Relaxed structures: GaAs/AlAs0.3125P0.6875 on GaAs(001)

Each layer is strained to the substrate's lattice, and an alloy is one quasirandom cell.

A superlattice of the two layers (Al24As33Ga24P15), relaxed in r2SCAN:
96
Lattice="7.9917 0 0 0 7.9917 0 0 0 33.1382" pbc="T T T"
Ga 0 0.005 0.729
Ga 3.996 0.044 0.693
Ga 4.005 3.954 0.712
Ga 7.983 3.992 0.749
As 2.007 0.01 2.126
As 5.985 0.01 2.127
As 2.007 3.986 2.132
As 5.985 3.987 2.148
Ga 2.008 5.995 3.531
Ga 5.983 5.999 3.537
Ga 1.999 1.997 3.551
Ga 5.993 1.994 3.557
As 0.001 5.996 4.939
As 0.001 1.996 4.961
As 3.995 1.996 4.965
As 3.994 5.996 4.959
Ga 0 4 6.363
Ga 3.996 3.997 6.37
Ga 0.001 7.987 6.365
Ga 3.995 7.99 6.373
As 1.996 3.997 7.779
As 5.996 3.997 7.779
As 1.996 7.99 7.78
As 5.995 7.99 7.779
Ga 1.997 1.997 9.189
Ga 5.995 1.998 9.191
Ga 1.997 5.994 9.191
Ga 5.994 5.994 9.193
As 0.001 1.996 10.601
As 3.995 1.996 10.601
As 0.001 5.995 10.601
As 3.994 5.995 10.601
Ga 0 0 12.015
Ga 0.004 3.996 12.007
Ga 3.992 3.997 12.009
Ga 3.996 7.991 12.017
As 1.996 3.997 13.424
As 5.996 3.998 13.407
As 1.996 7.99 13.428
As 5.995 7.99 13.426
Ga 1.997 1.999 14.835
Ga 5.994 2.009 14.821
Ga 1.994 5.992 14.842
Ga 5.999 5.983 14.829
As 4.003 2.009 16.238
As 7.985 2.009 16.241
As 4.003 5.982 16.241
As 7.985 5.982 16.262
Al 4.036 0 17.621
Al 7.951 0.011 17.638
Al 3.999 3.995 17.665
Al 7.989 3.984 17.682
As 2.006 0.009 18.993
P 5.985 0.01 18.98
P 2.007 3.985 18.996
P 5.985 3.986 18.996
Al 5.951 1.991 20.326
Al 2.002 5.951 20.336
Al 5.989 6.001 20.288
Al 2.043 2.038 20.374
P 4.013 1.995 21.72
As 7.977 1.994 21.713
As 4.012 5.996 21.721
As 7.976 5.997 21.715
Al 3.999 0.041 23.101
Al 7.989 0.003 23.134
Al 4.045 3.954 23.074
Al 7.941 3.993 23.107
P 2.005 0.007 24.441
P 5.987 0.006 24.441
As 2.005 3.99 24.443
P 5.986 3.989 24.447
Al 1.998 1.956 25.807
Al 5.994 2 25.763
Al 2.003 6.037 25.798
Al 5.988 5.992 25.754
P 4.011 1.996 27.094
P 7.976 1.996 27.094
P 4.011 5.995 27.092
P 7.976 5.995 27.095
Al 4.047 -0.001 28.395
Al 7.94 0.006 28.405
Al 4 3.996 28.409
Al 7.987 3.989 28.419
As 2.004 0.008 29.746
P 2.005 3.987 29.733
P 5.987 3.988 29.74
P 5.987 0.008 29.765
Al 2.044 2.043 31.118
Al 5.949 2.006 31.088
Al 1.999 5.947 31.08
Al 5.991 5.986 31.051
P 4.003 2.01 32.466
As 7.985 2.009 32.462
As 4.003 5.984 32.468
As 7.984 5.983 32.469
